Relaxed structures: amorphous Sb21Ge18Se61

A learned potential made each cell by melting and quenching, and DFT then relaxed it at 0 K.

A cell of the glass, with its volume free (Ge18Sb20Se60), relaxed in r2SCAN+rVV10:
98
Lattice="14.4455 0 0 0 14.4455 0 0 0 14.4455" pbc="T T T"
Se 3.316 1.951 0.118
Sb 11.092 8.678 0.386
Se 6.949 3.257 0.723
Sb 0.728 8.787 1.044
Se 13.281 1.015 1.12
Se 9.115 7.126 1.08
Se 2.9 10.37 1.143
Sb 13.891 11.49 1.214
Se 6.124 13.847 1.346
Se 3.897 5.285 1.641
Se 12.621 6.921 1.638
Se 0.766 4.609 1.776
Sb 12.891 3.478 1.982
Se 11.37 10.22 2.535
Sb 6.255 1.639 2.707
Sb 3.313 2.213 2.719
Sb 6.133 6.104 2.692
Se 7.352 10.58 2.781
Se 2.194 14.343 3.119
Ge 7.18 12.926 3.303
Se 9.68 3.284 3.519
Ge 12.669 8.413 3.477
Sb 3.853 12.436 3.607
Se 9.319 13.782 3.614
Se 4.608 7.994 3.697
Se 0.478 9.061 3.685
Sb 11.978 0.709 4.093
Se 13.725 2.621 4.334
Ge 6.467 9.189 4.496
Se 13.354 13.002 4.526
Se 5.883 4.521 4.783
Ge 8.545 1.416 4.912
Se 8.258 7.648 4.87
Se 5.723 13.687 5.035
Se 11.711 7.479 5.386
Se 2.44 11.618 5.62
Sb 10.958 3.953 5.659
Se 0.489 5.448 5.881
Ge 7.257 5.894 6.158
Sb 0.868 13.563 6.215
Se 10.734 1.429 6.437
Se 5.906 10.403 6.426
Se 2.608 8.107 6.77
Ge 13.695 7.588 6.863
Ge 2.85 5.545 6.96
Sb 13.764 11.293 7.161
Se 8.948 4.762 7.312
Se 2.996 1.899 7.383
Se 10.546 10.14 7.462
Ge 4.743 8.694 7.585
Se 8.523 13.262 7.713
Ge 14.259 4.622 8.035
Se 6.746 2.1 8.082
Se 6.048 6.73 8.095
Se 13.679 2.367 8.212
Se 12.475 13.245 8.315
Se 12.486 6.092 8.521
Ge 4.761 1.018 8.651
Ge 10.399 12.175 8.673
Se 4.801 13.084 8.706
Sb 9.352 8.327 8.941
Ge 8.139 0.552 9.284
Se 1.777 5.11 9.304
Se 0.062 10.397 9.543
Sb 1.563 2.018 9.638
Sb 1.865 8.584 9.648
Se 4.221 9.791 9.611
Se 7.616 9.951 10.009
Se 1.234 13.73 9.965
Se 10.019 1.73 10.064
Ge 3.478 13.513 10.643
Se 4.128 1.366 10.991
Se 10.927 8.573 11.061
Se 10.281 12.424 11.087
Se 7.181 14.284 11.312
Ge 9.37 10.277 11.535
Sb 12.925 4.249 11.603
Se 12.94 0.622 11.788
Sb 5.276 7.025 11.849
Se 7.861 6.571 11.943
Sb 13.199 12.47 11.892
Se 4.466 4.561 12.19
Sb 8.562 1.878 12.279
Se 1.915 8.949 12.397
Se 4.374 12.144 12.391
Se 0.549 3.119 12.692
Se 13.546 6.511 12.698
Ge 2.505 11.021 13.335
Se 11.169 3.544 13.472
Se 0.876 12.752 13.65
Ge 11.762 1.235 13.743
Se 8.54 10.314 13.747
Sb 1.23 5.412 13.766
Ge 7.769 8.012 13.816
Se 9.65 0.263 14.048
Se 11.863 11.946 14.076
Se 5.443 8.146 14.201
Ge 4.767 3.807 14.418

A cell of the glass, with its volume free (Ge18Sb22Se62), relaxed in r2SCAN+rVV10:
102
Lattice="14.6621 0 0 0 14.6621 0 0 0 14.6621" pbc="T T T"
Se 5.287 3.293 0.075
Sb 1.543 9.373 0.122
Se 7.589 6.524 0.202
Se 10.454 8.331 0.24
Sb 13.304 13.861 0.712
Se 10.843 4.457 0.861
Se 13.646 9.788 0.969
Sb 0.557 2.452 1.254
Ge 2.267 5.492 1.651
Se 4.306 6.701 1.701
Sb 12.994 7.297 1.786
Se 6.954 9.255 1.905
Se 11.099 14.568 1.927
Sb 8.557 4.026 2.04
Se 7.206 13.334 2.159
Se 10.255 10.879 2.498
Se 0.293 0.201 2.581
Se 2.441 3.435 2.836
Se 0.838 6.999 2.77
Ge 7.79 11.143 2.855
Se 4.114 0.658 3.142
Se 3.968 11.366 3.214
Se 13.167 3.657 3.553
Se 8.684 6.083 3.605
Ge 11.198 12.898 3.559
Ge 5.296 13.342 3.573
Se 9.628 2.428 3.883
Se 12.551 7.989 4.241
Se 13.3 12.082 4.265
Ge 13.19 1.222 4.396
Ge 5.885 9.026 4.391
Sb 10.225 9.214 4.568
Ge 0.588 4.316 5.03
Se 3.213 6.736 5.237
Se 7.488 10.847 5.159
Se 5.536 4.145 5.259
Sb 11.05 4.101 5.297
Se 1.046 9.867 5.269
Ge 2.893 11.396 5.356
Ge 7.52 5.476 5.579
Se 10.164 13.202 5.64
Sb 3.69 0.6 5.739
Se 0.597 1.816 5.71
Se 5.739 13.577 5.888
Se 1.864 13.398 5.97
Sb 11.782 11.216 6.204
Se 7.07 7.57 6.458
Sb 7.428 1.888 6.647
Ge 2.529 8.529 6.559
Se 11.521 2.024 6.835
Se 4.249 10.157 6.909
Se 13.742 5.272 7.065
Se 8.738 4.227 7.231
Sb 4.551 5.667 7.211
Se 2.593 3.893 7.667
Se 13.39 14.166 7.945
Sb 13.792 2.224 8.064
Se 8.61 0.09 8.187
Ge 1.016 5.504 8.359
Se 5.58 2.228 8.48
Se 8.112 10.7 8.451
Se 2.009 7.677 8.725
Sb 10.666 7.681 9.206
Se 4.923 12.932 9.18
Se 0.722 11.154 9.505
Ge 0.258 13.422 9.521
Se 2.01 0.33 9.741
Se 13.162 8.29 9.745
Se 11.242 12.272 9.699
Se 11.119 5.276 10.038
Ge 6.35 11.237 9.983
Sb 7.025 0.757 10.11
Se 7.694 6.339 10.251
Se 5.13 9.245 10.33
Ge 9.385 11.034 10.42
Ge 5.134 4.65 10.55
Se 12.247 2.013 10.55
Se 8.823 2.568 10.621
Se 0.517 4.951 10.631
Ge 13.172 6.191 10.847
Se 3.407 2.974 11.29
Se 9.852 8.903 11.43
Sb 3.59 13.713 11.35
Sb 2.435 10.926 11.53
Se 7.718 11.95 11.846
Sb 11.394 13.78 11.842
Se 14.051 13.595 11.885
Sb 14.281 1.612 11.992
Sb 7.496 4.282 11.955
Sb 6.746 7.989 12.026
Se 4.559 6.461 12.455
Se 1.107 8.476 12.501
Se 12.967 6.254 13.217
Sb 12.231 9.486 13.294
Sb 10.266 6.008 13.524
Ge 3.214 3.089 13.585
Se 11.042 11.882 13.673
Se 1.842 11.843 13.9
Se 12.663 1.398 14.105
Se 1.68 4.926 14.064
Se 2.239 1.085 14.379
Ge 5.46 5.657 14.574

A cell of the glass, with its volume free (Ge18Sb20Se60), relaxed in r2SCAN+rVV10:
98
Lattice="14.2579 0 0 0 14.2579 0 0 0 14.2579" pbc="T T T"
Se 1.532 6.625 0.463
Ge 11.836 12.215 0.596
Se 7.22 14.222 0.686
Se 2.249 3.061 0.838
Se 14.195 12.008 0.783
Sb 1.28 14.242 0.893
Se 13.053 1.528 1.095
Se 9.194 3.056 1.295
Ge 3.799 6.319 1.326
Se 12.507 4.927 1.418
Se 9.836 8.194 1.384
Se 6.291 9.733 1.433
Se 3.368 12.639 1.602
Ge 1.489 8.842 1.839
Sb 9.497 0.346 1.893
Sb 4.427 3.789 2.069
Se 6.945 5.845 2.447
Se 10.43 11.789 2.4
Sb 0.157 3.316 2.484
Ge 7.675 8.118 2.454
Ge 10.791 3.877 2.761
Se 13.758 7.835 2.959
Ge 4.518 10.132 3.07
Se 3.47 7.771 3.225
Se 0.9 0.397 3.522
Se 4.933 0.866 3.517
Ge 3.043 13.667 3.696
Se 11.751 2.229 4.244
Se 10.269 5.626 4.29
Se 13.605 11.52 4.393
Se 3.648 4.417 4.553
Se 8.199 8.723 4.698
Ge 13.584 9.157 4.858
Se 6.987 12.356 4.885
Sb 7.63 5.621 5.034
Ge 6.194 10.055 4.97
Se 7.281 2.927 5.226
Ge 4.93 2.512 5.262
Se 13.845 5.272 5.6
Se 3.201 12.297 5.644
Se 11.531 8.679 5.943
Sb 1.077 3.155 6.113
Ge 1 11.448 6.064
Se 10.338 13.662 6.198
Sb 11.761 3.86 6.287
Se 1.283 9.071 6.251
Ge 8.281 12.533 6.83
Se 3.851 1.204 6.927
Se 5.061 9.605 7.01
Se 13.327 1.891 7.431
Sb 9.522 1.338 7.747
Se 5.833 5.834 7.669
Se 8.852 10.412 7.685
Se 9.268 6.728 7.827
Se 2.218 4.521 8.019
Sb 11.369 11.326 7.978
Sb 11.875 7.14 8.135
Se 0.082 12.356 8.094
Se 7.473 14.153 8.395
Ge 3.313 2.577 8.8
Sb 6.555 8.497 8.845
Sb 7.719 4.709 8.896
Sb 0.606 10.092 9.433
Se 12.081 9.31 9.696
Ge 14.056 3.007 9.845
Se 3.069 11.904 9.79
Se 4.063 8.251 9.887
Se 1.724 1.335 10.022
Se 5.363 2.659 9.99
Ge 10.634 0.59 10.104
Se 10.796 12.496 10.313
Se 0.627 6.935 10.374
Se 6.728 10.805 10.464
Se 11.26 5.362 10.724
Ge 4.526 10.358 10.913
Se 12.735 1.234 11.201
Se 7.325 6.009 11.151
Se 8.906 1.585 11.509
Se 3.308 4.956 11.49
Ge 13.269 5.98 11.799
Se 0.022 10.946 11.791
Se 5.435 13.747 11.916
Se 8.931 8.62 11.99
Sb 4.327 1.781 12.249
Sb 2.616 7.379 12.211
Sb 2.134 12.348 12.214
Ge 5.475 5.151 12.407
Sb 7.992 13.595 12.545
Se 0.094 4.007 12.638
Sb 10.108 6.62 13.11
Se 3.705 10.47 13.154
Se 11.468 10.596 13.204
Sb 12.035 2.977 13.354
Se 12.575 7.535 13.402
Se 6.146 3.181 13.576
Se 5.297 7.126 13.798
Se 10.81 14.185 13.902
Sb 9.125 10.24 14.098

A cell of the glass, with its volume free (Ge18Sb22Se62), relaxed in r2SCAN+rVV10:
102
Lattice="14.607 0 0 0 14.607 0 0 0 14.607" pbc="T T T"
Se 9.377 1.234 0.316
Se 9.741 4.992 0.33
Se 13.508 5.76 0.31
Se 5.062 11.026 0.365
Se 6.023 0.05 0.544
Se 6.03 4.318 0.635
Sb 13.989 13.203 0.585
Se 3.574 7.39 0.766
Sb 14.596 9.432 0.89
Se 10.757 8.693 1.025
Sb 7.604 10.707 1.108
Se 1.741 11.203 1.066
Se 12.534 2.47 1.576
Sb 5.905 6.685 1.742
Sb 4.059 3.325 2.023
Se 11.703 13.132 1.97
Ge 10.946 0.741 2.08
Sb 3.857 10.003 2.62
Se 7.786 12.699 2.761
Sb 5.782 1.126 2.904
Sb 8.142 2.864 2.931
Se 8.761 6.465 3.247
Ge 10.655 7.878 3.262
Se 6.286 9.202 3.594
Se 0.562 3.965 3.834
Se 12.469 6.446 3.787
Se 1.652 7.535 3.871
Se 4.073 12.307 3.885
Se 9.618 0.927 4.004
Se 4.432 5.055 3.959
Se 13.902 10.208 3.963
Se 9.936 9.594 4.707
Sb 6.43 11.598 4.735
Ge 2.171 5.35 4.788
Ge 14.076 7.922 4.769
Sb 11.78 11.447 4.938
Se 3.182 1.732 4.958
Ge 0.642 1.761 5.026
Se 7.539 3.589 5.377
Se 12.464 0.062 5.738
Sb 9.12 5.634 5.674
Se 6.239 14.481 5.983
Se 11.646 3.719 6.175
Sb 3.676 14.483 6.667
Sb 10.497 1.347 6.94
Se 7.323 7.1 6.985
Se 14.168 7.615 7.049
Se 9.44 13.104 6.968
Sb 4.626 3.622 7.105
Se 2.516 5.275 7.128
Sb 1.687 9.502 7.307
Se 0.402 2.438 7.429
Se 12.227 10.678 7.465
Ge 13.643 0.577 7.75
Se 4.098 10.981 7.939
Se 11.068 7.275 8.229
Sb 7.164 13.429 8.203
Se 0.629 13.47 8.305
Ge 14.414 11.226 8.373
Sb 11.85 4.73 8.507
Se 3.87 1.621 8.627
Se 8.87 10.196 8.658
Ge 8.804 6.801 8.785
Se 7.691 1.249 9.001
Ge 10.546 12.039 8.998
Se 9.227 4.311 9.124
Se 11.856 1.004 9.233
Se 5.792 4.834 9.156
Se 1.875 8.043 9.451
Sb 4.554 9.658 10.051
Se 13.718 10.641 10.614
Ge 4.89 3.302 10.783
Se 7.821 7.4 10.875
Ge 8.32 9.776 10.897
Se 1.595 1.761 11.047
Se 14.465 5.03 10.951
Ge 1.145 9.587 11.108
Ge 7.39 0.687 11.282
Se 2.914 11.035 11.634
Se 6.402 10.975 11.565
Se 9.167 13.784 11.562
Se 5.28 14.273 11.704
Se 3.559 5.188 11.796
Sb 9.331 4.513 11.862
Se 11.437 2.976 12.146
Ge 1.652 3.912 12.098
Se 11.644 7.292 12.185
Se 7.35 2.803 12.443
Se 10.078 10.322 12.4
Ge 13.827 6.473 12.654
Se 0.967 8.127 13.045
Se 13.362 0.005 13.063
Ge 0.844 1.101 13.197
Sb 4.903 8.729 13.523
Sb 4.417 1.283 13.555
Sb 9.341 12.387 13.803
Se 13.097 11.018 14.121
Se 2.45 14.29 14.21
Se 0.999 3.237 14.292
Se 7.192 7.769 14.256
Ge 10.965 2.949 14.461
Ge 11.365 6.701 14.499

A cell of the glass, with its volume free (Ge18Sb20Se60), relaxed in r2SCAN+rVV10:
98
Lattice="14.1824 0 0 0 14.1824 0 0 0 14.1824" pbc="T T T"
Se 3.142 0.761 0.09
Se 10.07 5.841 0.081
Se 7.52 12.973 0.086
Ge 7.862 6.732 0.491
Sb 12.435 3.662 0.699
Se 13.777 1.306 0.839
Ge 3.936 2.837 0.786
Sb 4.277 9.327 0.973
Se 6.284 2.603 1.224
Sb 14.176 8.351 1.151
Se 9.633 9.801 1.49
Se 0.25 10.918 1.519
Ge 5.387 12.576 1.524
Se 4.673 6.778 1.688
Se 2.715 3.929 2.494
Se 6.457 10.65 2.855
Sb 0.768 2.308 3.115
Se 13.189 4.275 3.114
Se 8.281 6.729 3.076
Se 12.318 7.922 3.093
Se 9.531 2.934 3.211
Se 1.804 7.704 3.224
Se 9.499 12.967 3.346
Se 1.758 13.461 3.4
Se 5.969 14.156 3.39
Sb 1.978 10.763 3.467
Sb 11.073 10.77 3.502
Ge 5.91 6.751 3.684
Ge 8.268 4.601 4.276
Se 12.447 0.457 4.586
Se 5.916 4.5 4.551
Ge 14.147 8.216 4.589
Ge 6.021 12.153 4.602
Se 9.666 9.181 5.091
Se 5.047 8.278 5.247
Sb 10.917 2.508 5.448
Se 0.22 10.413 5.413
Ge 2.913 13.75 5.405
Se 4.155 1.565 5.628
Ge 9.323 13.238 5.641
Se 4.02 11.697 5.856
Se 0.565 3.204 6.183
Se 9.461 5.331 6.247
Se 13.918 6.548 6.281
Se 8.879 1.214 6.443
Ge 13.784 1.028 6.47
Se 7.381 12.172 6.574
Se 3.355 5.149 6.814
Se 11.183 12.234 6.78
Sb 6.854 7.78 7.088
Se 1.398 13.842 7.289
Sb 9.845 10.147 7.499
Sb 2.644 2.447 7.605
Se 2.686 8.947 7.723
Sb 1.549 6.688 8.141
Ge 5.255 5.855 8.193
Se 6.433 3.786 8.318
Se 12.429 0.912 8.357
Ge 8.651 4.637 8.449
Sb 11.443 6.696 8.645
Se 12.032 9.173 8.606
Se 6.217 9.593 8.818
Sb 5.922 0.266 8.977
Se 4.078 12.526 9.106
Se 9.835 2.875 9.391
Sb 12.661 3.27 9.54
Se 8.911 6.728 9.578
Ge 4.135 8.815 9.664
Se 1.28 3.767 10.288
Se 4.335 6.511 10.311
Se 0.918 10.324 10.413
Se 12.201 12.204 10.457
Se 7.922 13.885 10.549
Se 4.485 1.459 10.865
Ge 3.267 13.599 11.048
Se 0.979 0.025 11.104
Se 12.202 6.093 11.093
Sb 0.606 5.948 11.509
Ge 2.917 9.952 11.575
Ge 10.857 13.819 11.728
Se 12.481 2.038 11.841
Se 7.217 4.024 11.817
Se 9.229 10.3 11.852
Sb 6.893 11.447 12.207
Sb 9.77 3.966 12.351
Sb 13.789 11.577 12.352
Sb 7.109 1.146 12.845
Sb 1.094 2.044 12.81
Se 3.618 11.928 12.79
Se 12.476 9.284 13.016
Se 4.047 4.485 13.255
Se 2.623 8.3 13.276
Se 6.364 9.266 13.666
Ge 10.649 10.663 13.732
Se 9.446 1.798 13.821
Ge 6.376 4.666 14
Se 0.294 5.137 13.993
Se 11.389 12.897 14.046

A cell of the glass, with its volume free (Ge18Sb22Se62), relaxed in r2SCAN+rVV10:
102
Lattice="14.6079 0 0 0 14.6079 0 0 0 14.6079" pbc="T T T"
Ge 9.07 12.659 0
Ge 1.685 11.95 0.259
Se 9.676 6.872 0.519
Se 3.598 13.26 0.659
Sb 1.871 8.357 0.876
Se 4.394 8.983 1.029
Sb 10.651 9.714 1.135
Sb 11.801 5.439 1.167
Se 11.123 12.387 1.206
Se 7.458 13.843 1.29
Sb 8.293 1.712 1.546
Se 3.916 3.769 1.643
Sb 5.376 1.528 2.092
Se 13.068 7.522 2.186
Se 1.339 10.538 2.151
Sb 5.629 6.048 2.3
Se 12.572 1.01 2.521
Se 7.791 4.654 2.798
Se 0.017 4.169 2.853
Se 7.245 8.476 2.88
Se 1.9 1.091 3.266
Se 2.16 7.324 3.35
Se 5.786 11.701 3.465
Ge 14.6 6.41 3.617
Sb 2.376 3.593 3.818
Sb 9.652 9.272 3.893
Se 9.221 11.787 3.914
Ge 14.334 0.513 4.059
Se 14.436 12.747 4.09
Se 10.824 4.003 4.371
Ge 11.561 1.774 4.516
Sb 5.381 9.372 4.502
Sb 3.742 12.898 4.49
Se 5.478 1.924 4.665
Se 12.54 9.921 4.706
Sb 7.347 3.712 5.184
Se 9.703 0.572 5.338
Se 5.956 5.914 5.688
Se 2.85 10.787 5.774
Ge 7.864 12.154 5.929
Sb 11.792 12.561 5.922
Se 13.495 1.622 5.986
Se 14.264 6.561 6.011
Se 10.466 6.978 6.23
Ge 12.511 8.174 6.306
Se 6.988 9.757 6.57
Sb 14.435 11.627 6.558
Se 4.772 13.718 6.835
Sb 11.408 4.576 6.875
Se 3.385 3.61 7.232
Se 9.885 11.33 7.453
Ge 3.054 12.319 7.626
Ge 10.34 1.453 7.654
Ge 4.725 5.48 7.675
Se 1.052 13.532 7.912
Se 9.074 4.363 8.081
Se 3.688 7.613 8.112
Se 12.761 9.426 8.34
Se 12.019 14.192 8.347
Se 8.402 0.232 8.697
Sb 6.238 11.182 8.837
Ge 9.991 13.169 9
Sb 2.969 2.056 9.367
Se 14.241 2.428 9.367
Sb 9.481 6.629 9.362
Se 3.755 11.037 9.501
Se 6.088 5.404 9.638
Se 12.025 5.803 9.709
Se 5.548 1.642 9.77
Ge 5.097 7.548 10.018
Ge 12.741 7.977 10.238
Se 6.88 9.133 10.306
Se 10.853 2.441 10.846
Se 13.984 11.794 10.836
Se 2.904 3.955 11.089
Sb 0.336 4.219 11.085
Se 0.353 7.919 11.093
Se 9.93 12.119 11.108
Sb 13.044 1.122 11.479
Se 10.896 8.785 11.573
Se 2.801 14.276 11.609
Ge 5.08 0.408 11.719
Se 8.698 5.712 11.71
Se 6.42 13.049 11.92
Se 3.771 7.521 11.98
Ge 0.213 10.066 12.127
Ge 8.702 13.736 12.377
Ge 9.776 1.376 12.664
Ge 10.47 6.757 12.846
Se 14.392 2.646 13.106
Se 2.365 10.507 13.057
Se 12.399 5.454 13.25
Sb 12.616 12.282 13.228
Se 4.939 1.867 13.587
Sb 5.748 8.143 13.581
Se 8.243 2.807 13.775
Sb 2.553 0.75 13.995
Se 11.521 0.677 14.019
Se 13.393 9.878 13.997
Se 6.232 5.74 14.416
Se 8.475 10.337 14.445
Se 14.591 13.568 14.498
